Relaxed structures: PdSe2 on SnS2

In the stack, the two sheets are strained by up to about 3% to share a cell.

The stack (Pd12S34Se24Sn17), relaxed in r2SCAN+rVV10:
87
Lattice="13.0851 0 0 -5.6 15.0923 0 0 0 21.7702" pbc="T T F"
S 5.538 0.302 6.992
S 9.058 1.196 6.992
S -0.517 2.076 7.003
S 3.007 2.962 7.005
S 6.525 3.849 7.009
S 10.048 4.731 7.01
S 0.481 5.623 7.01
S 3.996 6.507 7.011
S 7.521 7.396 7.007
S -2.053 8.285 7.007
S 1.469 9.172 7.007
S 4.988 10.057 7.004
S 8.503 10.943 7.002
S -1.055 11.826 6.997
S 2.464 12.714 6.998
S 5.988 13.608 6.99
S -3.577 14.499 6.992
Sn 3.97 14.206 8.448
Sn 3.524 0.887 8.457
Sn 7.038 1.774 8.462
Sn 10.558 2.658 8.475
Sn 0.988 3.551 8.47
Sn 4.509 4.437 8.478
Sn 8.033 5.328 8.474
Sn -1.539 6.216 8.472
Sn 1.984 7.106 8.476
Sn 5.501 7.994 8.473
Sn 9.019 8.875 8.477
Sn -0.546 9.769 8.473
Sn 2.973 10.651 8.476
Sn 6.498 11.54 8.469
Sn -3.075 12.427 8.459
Sn 0.45 13.311 8.457
Sn 7.484 15.084 8.455
S 11.063 0.576 9.926
S 1.496 1.461 9.915
S 5.016 2.36 9.944
S 8.535 3.246 9.939
S -1.022 4.144 9.948
S 2.493 5.027 9.948
S 6.016 5.927 9.937
S 9.533 6.806 9.949
S -0.042 7.705 9.934
S 3.48 8.589 9.946
S 6.998 9.473 9.944
S -2.568 10.364 9.94
S 0.959 11.249 9.95
S 4.492 12.139 9.928
S 8.011 13.027 9.934
S -1.554 13.903 9.911
S 1.961 14.793 9.907
Se 11.642 1.672 13.248
Se 6.344 4.172 13.229
Se 9.716 4.368 13.241
Se 1.049 6.682 13.241
Se 4.421 6.873 13.237
Se 8.84 9.207 13.227
Se -0.873 9.393 13.231
Se 3.526 11.715 13.235
Se 6.908 11.904 13.24
Se 1.924 1.865 13.273
Se -1.769 14.236 13.274
Se 1.608 14.425 13.279
Pd 0.31 0.17 13.998
Pd 4.207 1.432 14.01
Pd 8.104 2.683 13.994
Pd -1.084 3.951 14.004
Pd 2.81 5.199 14.007
Pd 6.707 6.46 13.993
Pd -2.487 7.717 13.989
Pd 1.405 8.973 13.994
Pd 5.3 10.228 13.99
Pd -3.89 11.492 13.991
Pd 0.001 12.742 14.012
Pd 3.904 14.005 13.994
Se 6.487 1.024 14.791
Se 9.858 1.193 14.777
Se 1.192 3.539 14.799
Se 4.569 3.714 14.776
Se 8.986 6.045 14.769
Se -0.734 6.232 14.778
Se 3.687 8.555 14.76
Se 7.061 8.743 14.769
Se -1.612 11.067 14.762
Se 1.76 11.252 14.788
Se 6.182 13.589 14.762
Se -3.548 13.768 14.802
